Trigonal Hf10Ga6N from first principles

The starting structure is a guess, made by putting other elements into another crystal's structure, and relaxing or resizing it with learned potentials.

How was it computed?
We optimised the atoms and lattice with plane-wave r2SCAN in our DFT code, keeping the symmetry. We then ran the hybrid HSE06 (our DFT code) on the result. For comparison we relaxed it with PBEsol (our DFT code).

Computing times, on virtual CPUs of a shared Intel Xeon server
Method | k-points | One run
r2SCAN (our DFT code) | 5×5×6 | 2 min on 2 CPUs
r2SCAN (VASP) | 5×5×6 | not given
PBEsol (our DFT code) | 5×5×6 | 2.1 min on 2 CPUs
HSE06 (our DFT code) | 5×5×6 | 2.4 min on 16 CPUs
One run is the wall time to compute the 17-atom cell from scratch, at fixed geometry with those k-points, plus any analysis of its bands, orbitals and charges, which differs between methods.

HSE06 tends to make a metal's bands too wide and its moments too large, so a GGA is often nearer to measurement. The density of states is a broadened average over interpolated bands, and can be 20% or more from the value at the Fermi level itself.

Where are the atoms?
The crystal is trigonal (P-31m). Its primitive cell in POSCAR format:
Hf10Ga6N
1.0
7.9387 0 0
-3.9694 6.8752 0
0 0 5.6621
N Ga Hf
1 6 10
Direct
0 0 0
0.3975 0 0.7465
0.6025 0 0.2535
0 0.3975 0.7465
0 0.6025 0.2535
0.6025 0.6025 0.7465
0.3975 0.3975 0.2535
0.3333 0.6667 0
0.6667 0.3333 0
0.3333 0.6667 0.5
0.6667 0.3333 0.5
0.2346 0 0.2397
0.7654 0 0.7603
0 0.2346 0.2397
0 0.7654 0.7603
0.7654 0.7654 0.2397
0.2346 0.2346 0.7603

What does the calculation predict?
Formation energy (eV/atom): r2SCAN gives −0.723, PBEsol gives −0.698
Volume per atom (Å³): r2SCAN gives 18.18, PBEsol gives 17.79
Bulk modulus (GPa): PBEsol gives 137
Density of states within 0.4 eV of E_F (states/eV per atom): r2SCAN gives 0.61, HSE06 gives 0.51, PBEsol gives 0.68
Shear modulus (GPa): PBEsol gives 71
Debye temperature from elasticity (K): PBEsol gives 308

It has no band gap in r2SCAN, and the states at the Fermi level are mainly Hf d. It has none in HSE06 either.

What is known of its stability?
At 0 K, PBEsol finds no imaginary vibration at the zone centre.